Relaxed structures from a DFT study of these cases:
- an O vacancy near the interface of amorphous SiO2 on amorphous InGaZnO4
- an O vacancy with added NH near the interface of amorphous SiO2 on amorphous InGaZnO4

They can include metastable forms and reference structures, such as a clean host or a free molecule. Learned potentials proposed many of the starting structures, and made any amorphous part.

A periodic cell (Ga20HIn20NO149Si35Zn20, charge +2), relaxed in r2SCAN:
246
Lattice="11 0 0 0 11 0 0 0 26.3236" pbc="T T T"
Si 9.317 10.112 0.105
O 4.735 10.306 0.1
O 7.623 9.996 0.18
O 9.771 0.572 0.485
O 6.736 1.93 0.469
Zn 0.461 5.82 0.545
O 1.548 7.51 0.513
Zn 8.85 2.168 0.638
O 4.639 3.772 0.619
Ga 6.282 0.186 0.718
O 2.153 2.534 0.736
O 2.076 10.438 0.822
In 5.398 5.826 0.904
O 9.558 6.052 0.991
O 6.632 7.498 1.157
O 10.008 9.059 1.163
In 8.627 7.597 1.88
Ga 0.916 8.78 1.864
Zn 3.022 3.914 1.961
In 1.901 1.044 2.184
O 9.089 3.318 2.168
O 1.108 4.799 2.178
O 6.048 10.843 2.487
Zn 4.606 9.439 2.629
O 4.316 5.477 2.687
Ga 10.729 3.691 2.845
O 2.708 8.506 2.818
O 10.984 7.548 3.096
O 6.014 2.933 3.175
O 0.719 10.292 3.163
O 0.509 2.108 3.349
O 3.509 10.983 3.33
O 3.176 2.582 3.431
Zn 7.872 2.607 3.435
O 8.171 8.594 3.649
Zn 3.678 7.056 3.724
Ga 5.58 4.602 3.779
Zn 0.865 5.987 3.835
Zn 7.462 10.364 3.776
O 7.041 5.725 3.907
In 5.043 1.279 3.978
O 8.572 0.932 4.143
Ga 2.259 9.874 4.128
O 5.127 8.314 4.221
O 10.403 4.642 4.473
In 10.645 0.669 4.6
Zn 6.854 7.508 4.805
In 9.984 8.255 4.778
O 2.429 6.217 4.967
Ga 2.525 2.236 5.13
O 6.256 10.988 5.24
In 8.447 5.043 5.348
O 1.713 0.592 5.418
O 4.806 4.654 5.458
O 7.358 3.256 5.555
O 2.612 9.086 5.714
O 10.154 10.009 5.768
O 4.215 1.907 5.899
O 8.644 7.041 5.892
Zn 5.088 9.459 5.868
In 7.967 1.271 6.241
O 10.143 1.941 6.246
O 1.872 3.609 6.23
Zn 10.89 3.738 6.245
Ga 3.163 4.98 6.247
O 0.236 7.19 6.175
Ga 1.984 7.564 6.514
Ga 5.71 3.576 6.71
O 6.229 8.05 6.824
O 9.5 4.854 7.283
In 2.046 10.557 7.265
O 3.201 6.44 7.418
O 6.191 1.888 7.482
Ga 10.016 6.726 7.504
O 4.281 10.219 7.495
Ga 4.549 1.052 7.626
O 6.598 4.995 7.65
Zn 9.928 9.994 7.675
O 7.937 10.697 7.766
O 4.048 3.961 7.909
Zn 5.343 6.602 7.86
Ga 7.473 8.847 7.914
Zn 10.487 1.764 8.248
O 1.737 8.663 8.245
O 2.81 1.306 8.326
O 9.212 8.242 8.318
O 0.336 0.032 8.433
O 8.607 2.27 8.366
Ga 2.502 3.101 8.537
Ga 8.019 4.065 8.521
O 0.672 3.306 8.788
O 0.411 6.231 8.797
Ga 7.062 1.237 9.113
In 2.345 6.975 9.427
O 4.479 7.63 9.369
O 5.175 0.717 9.587
In 4.798 9.657 9.601
Ga 10.856 4.723 9.662
O 6.83 8.921 9.653
O 6.727 3.185 9.773
Zn 5.028 4.128 9.927
O 9.011 4.866 9.906
Zn 1.016 9.623 9.939
O 3.272 3.14 10.331
O 7.789 0.56 10.695
O 3.529 5.713 10.733
O 6.318 5.787 10.697
O 2.955 10.127 10.721
In 8.463 9.499 10.794
In 3.241 1.157 10.897
O 10.415 10.207 10.863
Ga 4.949 6.889 11.064
O 1.464 8.001 11.15
Ga 8.049 5.737 11.266
O 9.866 2.402 11.38
O 0.558 4.954 11.38
In 7.818 2.54 11.456
Zn 2.44 4.361 11.614
O 9.026 7.225 11.707
Ga 10.685 0.804 11.768
O 1.372 1.508 11.944
O 4.815 8.471 12.039
O 5.961 2.578 12.418
In 0.235 6.882 12.412
Zn 10.367 3.86 12.58
O 8.117 4.4 12.577
In 2.737 8.933 12.698
O 7.617 9.424 12.723
O 3.729 1.262 13.002
O 10.007 0.047 13.396
Ga 5.785 9.329 13.436
Si 5.225 1.596 13.515
O 2.658 4.153 13.531
O 2.309 6.816 13.455
Zn 8.56 7.937 13.536
O 6.028 0.174 13.555
Zn 8.013 0.154 13.566
O 10.347 5.512 13.747
N 4.831 6.005 13.695
O 10.441 8.364 13.746
H 4.867 7.016 13.805
O 1.418 10.129 13.786
In 1.947 2.026 13.934
O 8.292 1.999 14.08
O 10.908 2.759 14.15
In 6.864 3.689 14.157
Si 3.114 5.588 14.161
Si 10.883 9.873 14.171
O 4.102 9.299 14.428
O 6.629 8.097 14.608
O 5.889 5.572 14.68
O 5.358 2.477 14.855
Si 9.572 2.465 14.992
Si 9.681 5.404 15.192
O 8.384 6.436 15.236
O 8.92 3.957 15.426
Si 6.797 6.783 15.478
O 10.363 10.023 15.713
O 3.139 5.615 15.757
O 2.209 1.938 15.9
Si 4.095 9.678 16.032
O 9.837 1.544 16.269
O 10.796 5.636 16.29
O 5.4 10.605 16.254
O 2.775 10.436 16.546
O 7.919 10.826 16.496
Si 9.527 10.998 16.695
O 4.32 8.34 16.905
O 6.412 6.781 17.015
Si 2.482 0.948 17.118
Si 6.512 0.207 17.248
O 4.361 3.767 17.182
Si 3.366 5.026 17.248
O 6.294 1.807 17.426
O 1.863 4.738 17.793
Si 0.399 5.444 17.775
Si 5.124 7.349 17.887
O 3.774 1.379 18.016
Si 4.932 2.5 18.012
O 1.235 0.941 18.141
O 4.127 6.119 18.18
O 9.943 10.717 18.215
O 0.509 6.957 18.331
O 10.357 4.543 18.605
O 6.456 10.525 18.712
Si 10.945 0.688 19.059
O 5.759 8.05 19.199
O 10.064 2.018 19.329
O 5.323 3.017 19.496
O 2.557 8.109 19.593
Si 1.121 7.374 19.758
Si 10.244 3.523 19.857
Si 5.853 9.562 19.855
O 4.322 9.91 20.261
O 0.38 0.023 20.45
O 3.087 3.984 20.447
O 0.142 8.397 20.533
O 1.333 6.025 20.606
O 0.598 3.527 20.721
Si 4.662 3.806 20.73
O 9.001 4.009 20.782
O 5.261 5.306 20.894
Si 3.319 8.796 20.858
Si 1.745 4.561 21.12
O 6.687 9.701 21.223
Si 0.626 9.719 21.355
O 4.076 7.627 21.699
O 2.192 9.535 21.748
O 4.885 2.984 22.098
Si 5.026 6.377 22.084
Si 8.758 3.915 22.375
O 6.495 6.927 22.425
O 7.465 3.014 22.668
O 1.916 4.692 22.713
O 10.811 9.854 22.718
Si 6.714 10.32 22.746
O 6.019 0.781 22.829
O 8.915 8.02 22.867
O 10.122 3.374 23.045
Si 6.031 2.37 23.052
O 8.529 5.383 23.099
O 8.293 10.578 23.057
Si 7.857 6.874 23.253
O 4.37 5.567 23.353
Si 9.419 9.481 23.403
O 6.054 9.334 23.822
Si 2.915 5.065 23.911
O 5.676 2.762 24.588
Si 10.566 3.423 24.606
O 2.348 6.361 24.72
O 0.741 2.341 24.836
O 2.968 3.716 24.822
O 7.576 6.946 24.86
O 9.685 9.474 24.989
O 2.826 9.105 25.075
O 2.993 0.934 25.152
O 10.909 4.923 25.175
Si 2.247 2.381 25.441
O 9.136 3.171 25.37
In 8.703 5.266 25.642
In 6.183 8.468 25.637
Si 2.745 7.591 25.699
Si 3.139 10.483 25.907
Si 5.924 3.208 26.119
O 4.298 7.299 26.18
O 6.841 4.566 26.256

A periodic cell (Ga20HIn20NO149Si35Zn20, charge +1, net moment 1 μB), relaxed in r2SCAN:
246
Lattice="11 0 0 0 11 0 0 0 26.3236" pbc="T T T"
Si 9.328 10.103 0.113
O 4.745 10.293 0.082
O 7.634 9.991 0.176
O 6.732 1.912 0.421
O 9.779 0.564 0.493
O 1.552 7.486 0.512
Zn 8.841 2.158 0.624
O 4.65 3.767 0.589
Zn 0.464 5.793 0.576
Ga 6.283 0.174 0.715
O 2.16 2.52 0.726
O 2.083 10.435 0.801
In 5.415 5.816 0.923
O 9.559 6.02 1.006
O 6.662 7.48 1.153
O 10.008 9.039 1.164
In 8.65 7.575 1.905
Ga 0.908 8.743 1.88
Zn 3.005 3.899 1.959
In 1.868 1.022 2.175
O 9.05 3.255 2.194
O 1.072 4.758 2.202
O 6.039 10.822 2.478
Zn 4.587 9.417 2.637
O 4.294 5.442 2.67
O 2.68 8.482 2.82
Ga 10.691 3.647 2.866
O 10.948 7.502 3.088
O 0.708 10.276 3.131
O 6 2.886 3.161
O 3.486 10.957 3.302
O 0.472 2.063 3.357
O 3.147 2.563 3.422
Zn 7.85 2.517 3.469
Zn 3.652 7.027 3.72
O 8.167 8.578 3.67
Ga 5.545 4.551 3.772
Zn 7.388 10.314 3.826
O 7.005 5.674 3.897
Zn 0.805 5.939 3.888
In 5.005 1.248 3.97
Ga 2.229 9.869 4.133
O 8.548 0.847 4.211
O 5.115 8.272 4.199
O 10.352 4.572 4.498
In 10.628 0.626 4.636
Zn 6.821 7.458 4.816
In 9.967 8.206 4.794
O 2.411 6.183 4.948
Ga 2.509 2.237 5.129
O 6.151 10.941 5.244
O 1.733 0.577 5.385
O 4.752 4.618 5.436
In 8.391 4.985 5.351
O 7.287 3.19 5.573
O 2.636 9.044 5.692
O 10.544 9.875 5.784
O 4.213 1.927 5.893
O 8.597 6.997 5.863
Zn 5.007 9.387 5.896
O 0.213 7.039 6.126
O 1.825 3.593 6.228
In 7.905 1.239 6.311
O 10.096 1.87 6.296
Zn 10.835 3.671 6.307
Ga 3.128 4.973 6.258
Ga 1.934 7.543 6.498
Ga 5.611 3.509 6.695
O 6.171 7.975 6.826
In 1.945 10.502 7.237
O 9.417 4.804 7.28
O 3.173 6.44 7.41
O 6.097 1.82 7.537
Ga 10.002 6.649 7.499
O 4.223 10.155 7.541
O 8.079 10.508 7.493
Ga 4.453 0.98 7.611
O 6.499 4.939 7.649
Zn 9.96 9.867 7.638
O 3.955 3.93 7.889
Ga 7.47 8.779 7.855
Zn 5.294 6.601 7.96
O 2.708 1.274 8.208
O 1.618 8.611 8.182
Zn 10.343 1.679 8.321
O 9.192 8.134 8.296
O 8.463 2.251 8.395
Ga 2.384 3.048 8.48
Ga 7.924 4.07 8.537
O 0.277 10.987 8.471
O 0.545 3.253 8.748
O 0.387 6.141 8.761
Ga 6.806 1.419 9.265
In 2.285 6.968 9.408
O 4.4 7.599 9.46
O 5.01 0.72 9.648
O 6.809 9.02 9.572
Ga 10.759 4.676 9.657
In 4.747 9.619 9.697
Zn 4.856 4.197 9.844
O 6.579 3.249 9.85
O 8.919 4.857 9.907
Zn 0.936 9.643 9.971
O 3.133 3.079 10.267
O 3.451 5.601 10.642
O 7.645 0.648 10.711
O 6.277 5.887 10.657
O 2.835 10.129 10.718
In 8.367 9.609 10.792
In 3.161 1.139 10.938
O 10.327 10.267 10.892
O 1.403 7.994 11.102
Ga 4.831 6.821 11.244
Ga 7.975 5.75 11.298
O 9.769 2.422 11.411
O 0.442 4.949 11.357
Zn 2.275 4.279 11.532
In 7.724 2.613 11.562
O 8.988 7.228 11.693
Ga 10.617 0.849 11.823
O 1.304 1.557 11.959
O 4.766 8.586 11.972
In 0.136 6.912 12.365
O 5.905 2.636 12.56
Zn 10.251 3.903 12.617
O 8.055 4.429 12.633
In 2.697 8.944 12.712
O 7.602 9.491 12.721
O 3.671 1.275 13.02
H 5.04 4.971 12.996
N 4.503 5.838 13.035
O 9.953 0.093 13.449
Ga 5.773 9.249 13.448
O 5.97 0.144 13.549
O 2.442 4.204 13.474
O 2.118 6.915 13.476
Zn 8.524 7.95 13.512
Si 5.17 1.565 13.575
Zn 7.95 0.18 13.667
O 10.32 5.542 13.744
O 10.4 8.418 13.706
O 1.384 10.176 13.755
In 1.899 2.07 13.951
Si 2.997 5.654 13.998
O 10.867 2.752 14.135
O 8.255 2.028 14.239
Si 10.856 9.9 14.165
In 6.833 3.637 14.429
O 6.698 7.892 14.411
O 4.115 9.259 14.465
O 5.273 2.35 14.958
Si 9.591 2.511 15.073
O 6.221 5.387 15.149
Si 9.764 5.471 15.24
O 8.601 6.597 15.437
O 9.029 4.013 15.529
Si 6.952 6.744 15.534
O 3.328 5.68 15.568
O 10.407 10.033 15.731
O 2.148 2.067 15.927
Si 4.107 9.726 16.041
O 0.003 5.633 16.226
O 9.891 1.557 16.323
O 5.46 10.594 16.255
O 2.802 10.57 16.452
O 7.968 10.826 16.525
Si 9.577 0.003 16.716
O 6.565 7.239 17.009
O 4.231 8.477 17.046
Si 2.504 1.045 17.097
O 4.473 3.799 17.074
Si 3.548 5.107 17.078
Si 6.552 0.213 17.257
O 6.365 1.819 17.42
O 2.064 4.848 17.69
Si 0.569 5.47 17.717
Si 4.997 2.553 17.947
Si 5.211 7.494 17.868
O 3.818 1.454 17.974
O 4.343 6.149 18.033
O 1.299 0.97 18.172
O 10.005 10.721 18.235
O 0.596 6.974 18.316
O 10.557 4.529 18.556
O 6.462 10.564 18.737
Si 10.999 0.707 19.067
O 10.111 2.036 19.331
O 5.748 8.097 19.279
O 5.371 3.094 19.431
O 2.619 8.101 19.633
Si 10.344 3.546 19.823
Si 1.17 7.384 19.757
Si 5.87 9.61 19.895
O 4.346 9.959 20.339
O 3.136 4.03 20.425
O 0.425 0.047 20.465
O 0.185 8.416 20.517
O 1.34 6.03 20.611
O 0.671 3.509 20.729
Si 4.713 3.849 20.683
O 9.102 4.075 20.736
O 5.301 5.348 20.889
Si 3.357 8.812 20.897
Si 1.794 4.574 21.115
O 6.731 9.751 21.248
Si 0.656 9.731 21.357
O 4.097 7.647 21.759
O 2.212 9.539 21.775
O 4.943 2.999 22.037
Si 5.058 6.395 22.097
Si 8.817 3.95 22.322
O 6.523 6.955 22.438
O 7.518 3.042 22.584
O 1.966 4.702 22.706
O 10.832 9.866 22.715
Si 6.749 10.353 22.773
O 6.063 0.818 22.854
O 8.94 8.044 22.866
Si 6.086 2.413 23.011
O 10.156 3.394 23.03
O 8.57 5.405 23.063
O 8.326 10.606 23.093
Si 7.893 6.888 23.247
O 4.417 5.559 23.361
Si 9.448 9.498 23.414
O 6.083 9.362 23.841
Si 2.959 5.054 23.912
O 5.739 2.846 24.538
Si 10.582 3.423 24.596
O 2.386 6.34 24.731
O 0.755 2.338 24.823
O 2.994 3.693 24.805
O 7.612 6.942 24.854
O 9.72 9.473 24.997
O 3.007 0.922 25.135
O 2.837 9.084 25.073
O 10.922 4.917 25.181
Si 2.261 2.368 25.431
O 9.15 3.161 25.355
In 8.719 5.261 25.641
In 6.203 8.458 25.642
Si 2.76 7.576 25.71
Si 3.149 10.471 25.896
Si 5.943 3.217 26.096
O 4.314 7.296 26.201
O 6.872 4.561 26.286

A periodic cell (Ga20HIn20NO149Si35Zn20), relaxed in r2SCAN:
246
Lattice="11 0 0 0 11 0 0 0 26.3236" pbc="T T T"
Si 9.319 10.074 0.115
O 4.76 10.289 0.057
O 7.627 9.961 0.182
O 9.763 0.546 0.45
O 6.723 1.884 0.4
O 1.552 7.469 0.523
Zn 8.841 2.145 0.621
O 4.644 3.743 0.571
Zn 0.453 5.775 0.598
Ga 6.285 0.15 0.737
O 2.167 2.499 0.735
O 2.112 10.427 0.817
In 5.408 5.79 0.932
O 9.547 6.018 0.999
O 6.646 7.462 1.159
O 10.003 9.03 1.182
In 8.637 7.563 1.913
Ga 0.928 8.709 1.913
Zn 3.004 3.873 1.986
In 1.907 0.997 2.207
O 9.046 3.227 2.198
O 1.066 4.724 2.203
O 6.066 10.77 2.498
O 4.314 5.394 2.683
Zn 4.633 9.363 2.719
O 2.723 8.445 2.838
Ga 10.693 3.603 2.876
O 10.966 7.466 3.092
O 0.747 10.237 3.143
O 6.01 2.829 3.164
O 0.454 2.005 3.332
O 3.523 10.919 3.334
O 3.148 2.528 3.449
Zn 7.869 2.477 3.497
O 8.169 8.534 3.687
Ga 5.568 4.497 3.788
Zn 3.675 6.98 3.754
O 7.029 5.616 3.92
Zn 0.808 5.898 3.915
Zn 7.415 10.275 3.876
In 5.049 1.192 4.016
O 8.567 0.81 4.241
Ga 2.257 9.832 4.161
O 5.148 8.203 4.269
O 10.37 4.52 4.511
In 10.653 0.596 4.665
In 9.968 8.163 4.801
O 2.43 6.12 4.938
Zn 6.842 7.388 4.887
Ga 2.576 2.199 5.181
O 6.171 10.87 5.289
O 1.767 0.55 5.403
In 8.404 4.927 5.397
O 4.781 4.565 5.451
O 7.302 3.128 5.572
O 2.671 8.994 5.712
O 10.601 9.823 5.769
O 4.277 1.875 5.926
O 8.603 6.947 5.865
Zn 5.04 9.294 5.984
O 0.206 6.982 6.106
O 10.118 1.855 6.308
O 1.885 3.547 6.285
Zn 10.886 3.648 6.334
Ga 3.177 4.972 6.289
In 7.934 1.221 6.367
Ga 1.906 7.514 6.519
Ga 5.651 3.488 6.738
O 6.23 7.923 6.95
O 9.465 4.755 7.292
In 2.026 10.473 7.26
O 3.034 6.379 7.446
Ga 10.022 6.604 7.517
O 8.198 10.481 7.463
O 6.16 1.815 7.628
O 6.621 4.889 7.645
Zn 10.065 9.805 7.647
O 4.262 10.129 7.587
Ga 4.536 0.947 7.676
O 4.023 3.889 7.898
Ga 7.537 8.815 7.883
O 2.774 1.251 8.224
O 1.58 8.601 8.176
Zn 10.38 1.647 8.327
O 9.232 8.103 8.294
Ga 2.405 3.028 8.439
Zn 5.706 6.599 8.386
O 8.51 2.2 8.47
O 0.343 10.989 8.454
Ga 7.982 4.013 8.602
O 0.568 3.234 8.738
O 0.38 6.133 8.783
Ga 6.855 1.451 9.44
In 2.303 6.936 9.403
O 4.357 7.621 9.501
O 6.856 9.087 9.59
O 5.066 0.695 9.702
Ga 10.793 4.649 9.672
Zn 4.849 4.089 9.826
In 4.777 9.595 9.777
O 6.641 3.293 9.927
O 8.959 4.902 9.921
Zn 0.937 9.622 9.959
O 3.125 3.035 10.24
O 6.315 6.134 10.377
O 3.52 5.532 10.562
O 2.829 10.111 10.728
O 10.298 10.285 10.8
O 7.717 0.69 10.898
In 3.147 1.12 10.92
In 8.366 9.565 10.907
O 1.403 7.993 11.085
Ga 7.936 5.84 11.205
O 0.573 4.964 11.316
Ga 4.803 6.732 11.308
O 9.788 2.555 11.4
Zn 2.421 4.264 11.56
Ga 10.516 0.885 11.708
O 8.97 7.299 11.665
In 7.754 2.7 11.821
O 1.244 1.51 11.904
O 4.787 8.58 12.003
O 5.701 2.497 12.323
In 0.154 6.893 12.337
Zn 10.719 3.789 12.634
O 7.593 4.666 12.583
In 2.697 8.962 12.706
O 7.591 9.443 12.848
O 3.608 1.058 13.009
N 4.636 5.913 13.145
O 9.918 0.067 13.338
Si 5.096 1.529 13.511
O 2.457 4.267 13.454
O 2.119 6.968 13.459
Ga 5.759 9.232 13.515
O 5.94 0.136 13.639
Zn 7.909 0.23 13.624
O 10.27 5.477 13.628
Zn 8.525 7.87 13.563
H 5.139 6.593 13.723
O 10.436 8.416 13.656
O 1.357 10.262 13.798
In 5.888 4.218 13.866
Si 3.052 5.704 13.933
In 1.77 1.583 13.97
O 8.219 2.106 13.983
Si 10.799 9.915 14.116
O 10.877 2.625 14.154
O 6.585 7.749 14.432
O 4.061 9.221 14.496
O 5.1 2.508 14.766
Si 9.462 2.54 14.957
Si 9.773 5.446 15.162
O 8.659 6.654 15.344
O 9.102 4.024 15.511
O 6.378 5.274 15.524
O 3.368 5.723 15.53
Si 7.009 6.707 15.63
O 10.31 10.047 15.667
O 2.116 1.908 15.905
O 0.022 5.696 16.139
Si 4.053 9.658 16.079
O 9.679 1.551 16.216
O 5.352 10.598 16.267
O 7.864 10.752 16.498
O 2.729 10.442 16.554
Si 9.462 0.011 16.651
O 4.35 3.739 17.033
Si 3.563 5.13 17.028
Si 2.462 0.957 17.131
O 6.696 7.347 17.079
O 4.269 8.409 17.063
Si 6.476 0.19 17.245
O 6.289 1.792 17.379
Si 0.553 5.507 17.641
O 2.071 4.952 17.661
Si 4.934 2.533 17.91
Si 5.288 7.464 17.885
O 3.772 1.408 17.989
O 4.46 6.087 17.995
O 1.254 0.938 18.204
O 9.923 10.748 18.168
O 0.523 6.992 18.297
O 10.566 4.533 18.488
O 6.414 10.546 18.732
Si 10.911 0.701 19.039
O 10.059 2.055 19.288
O 5.738 8.07 19.328
O 5.326 3.1 19.386
O 2.572 8.087 19.608
Si 1.12 7.372 19.733
Si 10.331 3.565 19.762
Si 5.843 9.599 19.902
O 4.313 9.943 20.33
O 3.116 4.028 20.437
O 0.278 0.025 20.451
O 0.136 8.394 20.509
O 1.303 6.022 20.591
O 0.652 3.501 20.681
Si 4.698 3.848 20.654
O 9.11 4.105 20.706
O 5.279 5.351 20.865
Si 3.309 8.803 20.869
Si 1.762 4.569 21.099
Si 0.592 9.721 21.334
O 6.703 9.766 21.253
O 4.039 7.638 21.745
O 2.16 9.559 21.721
O 4.961 2.994 22.003
Si 5.014 6.39 22.074
Si 8.819 3.952 22.29
O 6.475 6.951 22.436
O 7.536 3.015 22.541
O 1.914 4.696 22.698
O 10.807 9.83 22.72
Si 6.731 10.349 22.784
O 6.054 0.817 22.874
O 8.896 8.028 22.859
Si 6.096 2.417 22.992
O 10.155 3.408 23.018
O 8.533 5.395 23.038
O 8.311 10.591 23.108
Si 7.848 6.872 23.238
O 4.372 5.542 23.328
Si 9.421 9.47 23.421
O 6.069 9.348 23.843
Si 2.92 5.045 23.898
O 5.761 2.878 24.514
Si 10.571 3.421 24.59
O 2.365 6.335 24.723
O 0.741 2.335 24.831
O 2.97 3.685 24.794
O 7.575 6.916 24.846
O 9.698 9.42 25.003
O 2.997 0.912 25.131
O 2.836 9.073 25.082
O 10.908 4.913 25.182
O 9.137 3.152 25.342
Si 2.251 2.357 25.44
In 8.707 5.253 25.639
Si 2.753 7.561 25.713
In 6.181 8.447 25.651
Si 3.158 10.463 25.901
Si 5.944 3.201 26.088
O 4.307 7.266 26.193
O 6.877 4.539 26.311

A periodic cell (Ga20HIn20NO149Si35Zn20), relaxed in r2SCAN:
246
Lattice="11 0 0 0 11 0 0 0 26.3236" pbc="T T T"
O 4.769 10.3 0.048
Si 9.326 10.083 0.114
O 7.634 9.971 0.179
O 6.731 1.894 0.408
O 9.771 0.555 0.45
O 1.554 7.482 0.521
Zn 8.848 2.154 0.622
O 4.651 3.752 0.575
Zn 0.455 5.786 0.599
Ga 6.291 0.159 0.737
O 2.173 2.514 0.733
O 2.123 10.443 0.815
In 5.41 5.8 0.932
O 9.548 6.029 0.995
O 6.646 7.474 1.158
O 10.006 9.037 1.182
In 8.636 7.572 1.91
Ga 0.928 8.715 1.915
Zn 3.003 3.885 1.989
In 1.908 1.008 2.204
O 9.044 3.238 2.198
O 1.065 4.735 2.204
O 6.067 10.776 2.497
O 4.312 5.405 2.682
Zn 4.633 9.371 2.721
O 2.725 8.455 2.838
Ga 10.692 3.614 2.875
O 10.967 7.472 3.092
O 0.747 10.245 3.139
O 6.007 2.838 3.164
O 0.45 2.012 3.325
O 3.524 10.928 3.333
O 3.143 2.537 3.449
Zn 7.867 2.486 3.495
O 8.169 8.542 3.685
Ga 5.564 4.507 3.788
Zn 3.674 6.989 3.756
O 7.025 5.624 3.921
Zn 0.806 5.905 3.921
Zn 7.415 10.283 3.876
In 5.048 1.201 4.016
O 8.566 0.82 4.24
Ga 2.257 9.844 4.16
O 5.148 8.211 4.274
O 10.367 4.525 4.512
In 10.652 0.606 4.662
In 9.968 8.173 4.798
O 2.43 6.129 4.94
Zn 6.842 7.397 4.89
Ga 2.572 2.208 5.181
O 6.171 10.879 5.288
O 1.763 0.557 5.397
In 8.402 4.933 5.395
O 4.776 4.574 5.45
O 7.299 3.135 5.572
O 2.666 9.004 5.71
O 10.594 9.834 5.768
O 4.274 1.886 5.922
O 8.603 6.953 5.863
Zn 5.042 9.304 5.988
O 0.205 6.991 6.101
O 10.12 1.856 6.315
O 1.879 3.557 6.284
Zn 10.88 3.65 6.336
Ga 3.173 4.98 6.293
In 7.935 1.227 6.366
Ga 1.906 7.522 6.518
Ga 5.644 3.494 6.734
O 6.229 7.932 6.958
O 9.463 4.764 7.291
In 2.01 10.479 7.258
O 3.037 6.391 7.447
Ga 10.017 6.614 7.508
O 8.188 10.49 7.473
O 6.148 1.817 7.618
O 6.614 4.897 7.64
Zn 10.056 9.811 7.643
O 4.257 10.134 7.587
Ga 4.519 0.954 7.673
O 4.016 3.898 7.899
Ga 7.531 8.823 7.901
O 2.755 1.26 8.197
O 1.574 8.61 8.174
Zn 10.37 1.651 8.345
O 9.23 8.11 8.293
Ga 2.4 3.031 8.44
Zn 5.692 6.603 8.38
O 8.5 2.213 8.46
O 0.329 10.989 8.465
Ga 7.972 4.021 8.598
O 0.564 3.241 8.749
O 0.379 6.143 8.774
Ga 6.832 1.461 9.415
In 2.296 6.956 9.401
O 4.356 7.627 9.506
O 6.857 9.092 9.611
O 5.041 0.71 9.696
Ga 10.784 4.667 9.661
Zn 4.84 4.099 9.831
In 4.772 9.607 9.775
O 6.628 3.297 9.923
O 8.952 4.905 9.917
Zn 0.93 9.647 9.978
O 3.127 3.035 10.239
O 6.298 6.117 10.382
O 3.49 5.543 10.575
O 2.828 10.128 10.732
O 7.676 0.694 10.865
In 8.371 9.625 10.918
O 10.32 10.331 10.857
In 3.148 1.129 10.966
O 1.394 8.001 11.084
Ga 7.929 5.846 11.2
O 0.528 4.979 11.329
Ga 4.791 6.732 11.309
O 9.771 2.529 11.408
Zn 2.353 4.27 11.517
O 8.955 7.309 11.66
Ga 10.58 0.909 11.81
In 7.738 2.665 11.806
O 1.276 1.617 11.958
O 4.78 8.574 12.009
O 5.708 2.515 12.345
In 0.131 6.924 12.344
Zn 10.54 3.857 12.611
O 7.636 4.647 12.573
In 2.694 8.947 12.712
O 7.591 9.482 12.855
O 3.605 1.112 13.052
N 4.646 5.882 13.144
O 9.932 0.086 13.402
O 2.488 4.197 13.446
O 2.12 6.897 13.43
Si 5.106 1.548 13.535
Ga 5.763 9.245 13.51
Zn 8.508 7.888 13.556
O 5.944 0.155 13.658
Zn 7.925 0.23 13.721
O 10.232 5.521 13.651
H 5.133 6.574 13.722
O 10.396 8.417 13.68
O 1.37 10.18 13.75
In 5.949 4.223 13.88
Si 3.068 5.665 13.927
In 1.897 2.04 13.975
O 8.218 2.125 14.008
O 10.859 2.718 14.146
Si 10.833 9.908 14.132
O 6.604 7.741 14.4
O 4.084 9.216 14.501
O 5.098 2.538 14.784
Si 9.465 2.572 14.976
Si 9.761 5.473 15.194
O 8.658 6.678 15.41
O 9.086 4.05 15.542
O 6.375 5.298 15.541
O 3.358 5.679 15.524
Si 7.006 6.734 15.638
O 10.362 10.048 15.695
O 2.108 2.035 15.954
O 0.036 5.701 16.144
Si 4.053 9.699 16.068
O 9.717 1.567 16.214
O 5.38 10.599 16.269
O 2.742 10.53 16.487
O 7.894 10.779 16.471
Si 9.5 0.025 16.648
Si 3.567 5.129 17.038
Si 2.468 1.017 17.121
O 4.384 3.759 17.064
O 6.648 7.414 17.055
O 4.214 8.466 17.088
Si 6.505 0.198 17.239
O 6.309 1.798 17.385
Si 0.565 5.521 17.649
O 2.076 4.946 17.67
Si 4.958 2.54 17.928
Si 5.25 7.512 17.879
O 3.785 1.427 17.993
O 4.44 6.125 17.983
O 1.263 0.951 18.198
O 9.925 10.772 18.177
O 0.556 7.011 18.293
O 10.567 4.563 18.499
O 6.45 10.55 18.726
Si 10.923 0.721 19.04
O 10.074 2.078 19.29
O 5.723 8.093 19.325
O 5.353 3.097 19.408
O 2.596 8.119 19.61
Si 1.15 7.394 19.731
Si 10.335 3.587 19.767
Si 5.859 9.619 19.9
O 4.334 9.978 20.339
O 3.125 4.016 20.432
O 0.292 0.043 20.451
O 0.16 8.409 20.508
O 1.344 6.041 20.583
O 0.656 3.527 20.686
Si 4.707 3.854 20.663
O 9.111 4.12 20.711
O 5.269 5.365 20.864
Si 3.329 8.835 20.874
Si 1.78 4.582 21.095
O 6.723 9.778 21.25
Si 0.608 9.739 21.334
O 2.176 9.586 21.724
O 4.056 7.666 21.75
O 4.967 3.012 22.019
Si 5.022 6.409 22.074
Si 8.825 3.963 22.296
O 6.49 6.958 22.424
O 7.543 3.027 22.548
O 1.933 4.712 22.693
O 10.817 9.842 22.717
Si 6.744 10.36 22.782
O 6.064 0.827 22.872
O 8.908 8.039 22.86
Si 6.105 2.426 22.999
O 10.162 3.417 23.019
O 8.543 5.406 23.048
O 8.322 10.603 23.11
Si 7.857 6.884 23.238
O 4.384 5.566 23.334
Si 9.434 9.482 23.42
O 6.08 9.355 23.836
Si 2.932 5.062 23.898
O 5.77 2.881 24.522
Si 10.579 3.431 24.591
O 2.368 6.35 24.722
O 0.752 2.347 24.828
O 2.98 3.701 24.794
O 7.577 6.929 24.845
O 9.71 9.431 25.003
O 3.007 0.927 25.128
O 2.84 9.086 25.081
O 10.915 4.924 25.182
O 9.146 3.161 25.344
Si 2.261 2.372 25.438
In 8.711 5.262 25.635
In 6.183 8.459 25.648
Si 2.756 7.575 25.713
Si 3.166 10.478 25.898
Si 5.952 3.21 26.095
O 4.309 7.279 26.194
O 6.883 4.55 26.313
